Relaxed structures: Pbcn Rh2O3(010) on P3121 Te(10-10)

2 cells of Rh2O3(010) on 3 of Te(10-10), with [100] along [1-21-3]; the film is strained by +4.4% and −2.0% in the plane and −0.7% along its normal. The learned potential PET-MAD placed the film on the substrate, for up to three pairs of terminations. DFT then relaxed up to 6 Å on each side of the interface, with the rest of the substrate held and the rest of the film rigid, and the same atoms of each slab alone.

The interface (108 O, 72 Rh and 54 Te atoms), relaxed in r2SCAN+rVV10:
234
Lattice="4.4666 5.9503 0 -8.9331 5.9503 0 0 0 60.48" pbc="T T F"
Te -6.184 5.838 7.381
Te -1.718 5.838 7.381
Te 2.749 5.838 7.381
Te 1.069 1.902 8.294
Te -3.398 7.852 8.294
Te 1.069 7.852 8.294
Te -1.65 3.876 9.406
Te 2.817 3.876 9.406
Te -1.65 9.826 9.406
Te -8.361 5.936 11.302
Te -3.894 5.936 11.302
Te 0.573 5.936 11.302
Te -1.185 1.983 12.315
Te -5.651 7.934 12.315
Te -1.185 7.934 12.315
Te -3.874 3.967 13.341
Te 0.592 3.967 13.341
Te -3.874 9.917 13.341
Te -6.107 5.95 15.157
Te -1.641 5.95 15.157
Te 2.826 5.95 15.157
Te 1.048 1.983 16.183
Te -3.418 7.934 16.183
Te 1.048 7.934 16.183
Te -1.641 3.967 17.209
Te 2.826 3.967 17.209
Te -1.641 9.917 17.209
Te -8.341 5.95 19.025
Te -3.874 5.95 19.025
Te 0.592 5.95 19.025
Te -1.185 1.983 20.051
Te -5.651 7.934 20.051
Te -1.185 7.934 20.051
Te -3.874 3.967 21.077
Te 0.592 3.967 21.077
Te -3.874 9.917 21.077
Te -6.107 5.95 22.893
Te -1.641 5.95 22.893
Te 2.826 5.95 22.893
Te 1.048 1.983 23.919
Te -3.418 7.934 23.919
Te 1.048 7.934 23.919
Te -1.749 4.011 24.934
Te 2.764 3.976 24.919
Te -1.625 9.891 24.916
Te -8.364 5.706 26.606
Te -2.307 6.974 27.371
Te -5.828 6.865 27.458
Te -1.509 1.314 27.651
Te -1.256 5.013 29.012
Te -2.247 9.143 29.174
Te -3.96 3.819 29.273
Te -7.055 8.419 29.446
Te 3.477 5.318 29.579
O -6.409 5.212 30.596
O -1.685 2.46 30.655
O 0.591 6.671 30.819
O -4.19 7.01 30.799
O 0.483 4.057 30.918
O -4.116 9.598 30.952
Rh -3.411 2.558 31.48
Rh -4.645 5.156 31.455
Rh -0.925 5.412 31.499
Rh -5.552 8.276 31.538
Rh -2.681 8.277 31.51
Rh -0.097 2.202 31.619
Rh 1.919 5.384 31.565
Rh -8.015 5.526 31.593
O -2.723 4.403 32.211
O -0.874 9.271 32.219
O 3.585 6.382 32.334
O -7.219 7.289 32.305
O 2.642 3.849 32.624
O -1.81 6.839 32.551
O -4.113 8.276 33.144
O 0.429 5.377 33.159
O -5.007 5.815 33.414
O 1.367 7.845 33.445
O -3.121 10.784 33.447
O -0.504 2.881 33.461
Rh -2.332 3.687 34.098
Rh 1.22 3.89 34.147
Rh -5.767 4.035 34.093
Rh -6.781 6.616 34.149
Rh -3.258 6.834 34.127
Rh -0.397 6.836 34.138
Rh -4.87 9.771 34.142
Rh -1.325 1.099 34.169
O 2.68 5.186 34.876
O -1.846 5.525 34.856
O -1.806 8.153 34.856
O -6.323 8.482 34.871
O 0.417 0.882 35.144
O -4.051 3.862 35.118
O -1.824 2.389 35.713
O -6.284 5.331 35.705
O 0.381 4.029 35.965
O 0.441 6.667 35.965
O -4.086 7.004 35.965
O -4.026 9.642 35.965
Rh -0.097 2.175 36.701
Rh -3.544 2.57 36.698
Rh -4.564 5.15 36.701
Rh 1.846 5.338 36.699
Rh -1.025 5.357 36.697
Rh -8.01 5.545 36.698
Rh -5.491 8.332 36.697
Rh -2.621 8.314 36.699
O -2.758 4.363 37.414
O 3.587 6.332 37.417
O -7.225 7.338 37.414
O -0.88 9.307 37.417
O 2.643 3.859 37.734
O -1.824 6.834 37.734
O 0.409 5.348 38.234
O -4.057 8.323 38.234
O -0.523 2.874 38.554
O -4.99 5.849 38.554
O 1.354 7.821 38.552
O -3.112 10.796 38.552
Rh -1.313 1.082 39.269
Rh -2.328 3.661 39.267
Rh 1.206 3.87 39.271
Rh -5.779 4.057 39.269
Rh -6.794 6.636 39.267
Rh -3.26 6.845 39.271
Rh -0.388 6.825 39.27
Rh -4.855 9.801 39.27
O 2.674 5.179 40.004
O -1.85 5.516 40.003
O -1.793 8.154 40.004
O -6.317 8.492 40.003
O 0.414 0.885 40.27
O -4.053 3.86 40.27
O -1.82 2.369 40.839
O -6.286 5.344 40.839
O 0.381 4.029 41.106
O 0.441 6.667 41.106
O -4.086 7.004 41.106
O -4.026 9.642 41.106
Rh -0.097 2.175 41.842
Rh -3.544 2.57 41.839
Rh -4.564 5.15 41.842
Rh 1.846 5.338 41.84
Rh -1.025 5.357 41.837
Rh -8.01 5.545 41.839
Rh -5.491 8.332 41.837
Rh -2.621 8.314 41.84
O -2.758 4.363 42.555
O 3.587 6.332 42.558
O -7.225 7.338 42.555
O -0.88 9.307 42.558
O 2.643 3.859 42.875
O -1.824 6.834 42.875
O 0.409 5.348 43.375
O -4.057 8.323 43.375
O -0.523 2.874 43.694
O -4.99 5.849 43.694
O 1.354 7.821 43.693
O -3.112 10.796 43.693
Rh -1.313 1.082 44.41
Rh -2.328 3.661 44.408
Rh 1.206 3.87 44.412
Rh -5.779 4.057 44.41
Rh -6.794 6.636 44.408
Rh -3.26 6.845 44.412
Rh -0.388 6.825 44.411
Rh -4.855 9.801 44.411
O 2.674 5.179 45.145
O -1.85 5.516 45.144
O -1.793 8.154 45.145
O -6.317 8.492 45.144
O 0.414 0.885 45.411
O -4.053 3.86 45.411
O -1.82 2.369 45.98
O -6.286 5.344 45.98
O 0.381 4.029 46.247
O 0.441 6.667 46.247
O -4.086 7.004 46.247
O -4.026 9.642 46.247
Rh -0.097 2.175 46.983
Rh -3.544 2.57 46.98
Rh -4.564 5.15 46.983
Rh 1.846 5.338 46.98
Rh -1.025 5.357 46.978
Rh -8.01 5.545 46.98
Rh -5.491 8.332 46.978
Rh -2.621 8.314 46.98
O -2.758 4.363 47.696
O 3.587 6.332 47.699
O -7.225 7.338 47.696
O -0.88 9.307 47.699
O 2.643 3.859 48.027
O -1.823 6.835 48.027
O 0.41 5.347 48.525
O -4.056 8.322 48.525
O -0.529 2.869 48.844
O -4.996 5.844 48.844
O 1.358 7.823 48.843
O -3.109 10.799 48.843
Rh -1.316 1.083 49.55
Rh -2.325 3.658 49.549
Rh -5.783 4.059 49.55
Rh -6.791 6.633 49.549
Rh 1.193 3.881 49.59
Rh -0.369 6.813 49.589
Rh -3.274 6.856 49.59
Rh -4.836 9.788 49.589
O 2.642 5.185 50.283
O -1.817 5.506 50.282
O -1.825 8.16 50.283
O -6.284 8.482 50.282
O 0.413 0.881 50.551
O -4.054 3.857 50.551
O -1.821 2.372 51.094
O -6.288 5.347 51.094
O 0.381 4.039 51.472
O 0.447 6.655 51.468
O -4.086 7.014 51.472
O -4.02 9.63 51.468
Rh -0.104 2.162 52.092
Rh -3.536 2.583 52.092
Rh -4.571 5.137 52.092
Rh -8.003 5.559 52.092
Rh 1.973 5.323 52.171
Rh -1.145 5.369 52.169
Rh -5.612 8.344 52.169
Rh -2.493 8.298 52.171
O -2.832 4.38 52.783
O 3.66 6.316 52.789
O -7.299 7.356 52.783
O -0.806 9.291 52.789
O 2.651 3.86 53.092
O -1.816 6.835 53.092

The strained slab of Pbcn Rh2O3(010) alone (108 O and 72 Rh atoms), relaxed in r2SCAN+rVV10:
180
Lattice="4.4666 5.9503 0 -8.9331 5.9503 0 0 0 35.84" pbc="T T F"
O -1.825 2.375 6.738
O -6.291 5.35 6.738
O 0.334 4.051 6.912
O 0.484 6.65 6.911
O -4.133 7.026 6.912
O -3.983 9.626 6.912
Rh -0.173 2.248 7.616
Rh -3.476 2.502 7.615
Rh -4.639 5.223 7.616
Rh 1.806 5.313 7.638
Rh -0.989 5.389 7.638
Rh -7.942 5.478 7.615
Rh -2.66 8.288 7.638
Rh -5.456 8.364 7.638
O -2.765 4.377 8.293
O 3.583 6.323 8.294
O -7.232 7.353 8.295
O -0.883 9.298 8.294
O 2.642 3.863 8.674
O -1.825 6.839 8.674
O 0.409 5.351 9.151
O -4.058 8.326 9.15
O -0.503 2.849 9.49
O -4.969 5.824 9.49
O 1.321 7.852 9.49
O -3.145 10.828 9.49
Rh -1.305 1.073 10.169
Rh -2.343 3.678 10.168
Rh 1.217 3.871 10.192
Rh -5.771 4.048 10.169
Rh -6.81 6.653 10.168
Rh -3.25 6.846 10.192
Rh -0.399 6.832 10.192
Rh -4.865 9.806 10.192
O 2.677 5.181 10.923
O -1.859 5.521 10.921
O -1.79 8.156 10.922
O -6.325 8.497 10.921
O 0.409 0.888 11.181
O -4.057 3.863 11.182
O -1.823 2.375 11.755
O -6.289 5.35 11.755
O 0.378 4.032 12.021
O 0.439 6.67 12.021
O -4.088 7.007 12.021
O -4.028 9.645 12.021
Rh -0.099 2.178 12.757
Rh -3.546 2.574 12.754
Rh -4.566 5.153 12.757
Rh 1.843 5.342 12.755
Rh -1.027 5.361 12.753
Rh -8.012 5.549 12.754
Rh -5.494 8.336 12.753
Rh -2.623 8.317 12.755
O -2.76 4.366 13.471
O 3.585 6.335 13.474
O -7.227 7.341 13.471
O -0.882 9.31 13.474
O 2.641 3.862 13.791
O -1.826 6.838 13.791
O 0.407 5.352 14.29
O -4.059 8.327 14.29
O -0.525 2.877 14.61
O -4.992 5.853 14.61
O 1.352 7.824 14.608
O -3.115 10.799 14.608
Rh -1.315 1.085 15.326
Rh -2.33 3.664 15.323
Rh 1.204 3.873 15.327
Rh -5.782 4.061 15.326
Rh -6.796 6.639 15.323
Rh -3.262 6.849 15.327
Rh -0.391 6.829 15.327
Rh -4.857 9.804 15.327
O 2.671 5.182 16.06
O -1.852 5.52 16.059
O -1.795 8.157 16.06
O -6.319 8.495 16.059
O 0.412 0.889 16.326
O -4.055 3.864 16.326
O -1.822 2.373 16.895
O -6.288 5.348 16.895
O 0.378 4.032 17.162
O 0.439 6.67 17.162
O -4.088 7.007 17.162
O -4.028 9.645 17.162
Rh -0.099 2.178 17.898
Rh -3.546 2.574 17.895
Rh -4.566 5.153 17.898
Rh 1.843 5.342 17.896
Rh -1.027 5.361 17.894
Rh -8.012 5.549 17.895
Rh -5.494 8.336 17.894
Rh -2.623 8.317 17.896
O -2.76 4.366 18.612
O 3.585 6.335 18.615
O -7.227 7.341 18.612
O -0.882 9.31 18.615
O 2.641 3.862 18.932
O -1.826 6.838 18.932
O 0.407 5.352 19.431
O -4.059 8.327 19.431
O 1.352 7.824 19.749
O -3.115 10.799 19.749
O -0.525 2.877 19.751
O -4.992 5.853 19.751
Rh -1.315 1.085 20.467
Rh -2.33 3.664 20.464
Rh 1.204 3.873 20.468
Rh -5.782 4.061 20.467
Rh -6.796 6.639 20.464
Rh -3.262 6.849 20.468
Rh -0.391 6.829 20.468
Rh -4.857 9.804 20.468
O 2.671 5.182 21.201
O -1.852 5.52 21.2
O -1.795 8.157 21.201
O -6.319 8.495 21.2
O 0.412 0.889 21.467
O -4.055 3.864 21.467
O -1.822 2.373 22.036
O -6.288 5.348 22.036
O 0.378 4.032 22.303
O 0.439 6.67 22.303
O -4.088 7.007 22.303
O -4.028 9.645 22.303
Rh -0.099 2.178 23.039
Rh -3.546 2.574 23.036
Rh -4.566 5.153 23.039
Rh 1.843 5.342 23.037
Rh -1.027 5.361 23.035
Rh -8.012 5.549 23.036
Rh -5.494 8.336 23.035
Rh -2.623 8.317 23.037
O -2.76 4.366 23.753
O 3.585 6.335 23.756
O -7.227 7.341 23.753
O -0.882 9.31 23.756
O 2.641 3.863 24.084
O -1.825 6.838 24.084
O 0.408 5.35 24.582
O -4.059 8.325 24.582
O -0.531 2.872 24.9
O -4.998 5.847 24.9
O 1.355 7.827 24.899
O -3.111 10.802 24.899
Rh -1.319 1.087 25.606
Rh -2.327 3.661 25.605
Rh 1.19 3.885 25.647
Rh -5.785 4.062 25.606
Rh -6.794 6.636 25.605
Rh -0.371 6.817 25.645
Rh -3.276 6.86 25.647
Rh -4.838 9.792 25.645
O 2.64 5.188 26.34
O -1.82 5.51 26.339
O -1.827 8.163 26.34
O -6.286 8.485 26.339
O 0.411 0.885 26.608
O -4.056 3.86 26.608
O -1.823 2.375 27.151
O -6.29 5.35 27.151
O 0.379 4.043 27.528
O 0.444 6.659 27.524
O -4.088 7.018 27.528
O -4.022 9.634 27.524
Rh -0.107 2.165 28.148
Rh -3.538 2.587 28.148
Rh -4.573 5.14 28.148
Rh -8.005 5.562 28.148
Rh 1.971 5.327 28.228
Rh -1.148 5.372 28.225
Rh -5.614 8.347 28.225
Rh -2.495 8.302 28.228
O -2.834 4.384 28.84
O 3.658 6.32 28.845
O -7.301 7.359 28.84
O -0.808 9.295 28.845
O 2.649 3.863 29.148
O -1.818 6.839 29.148
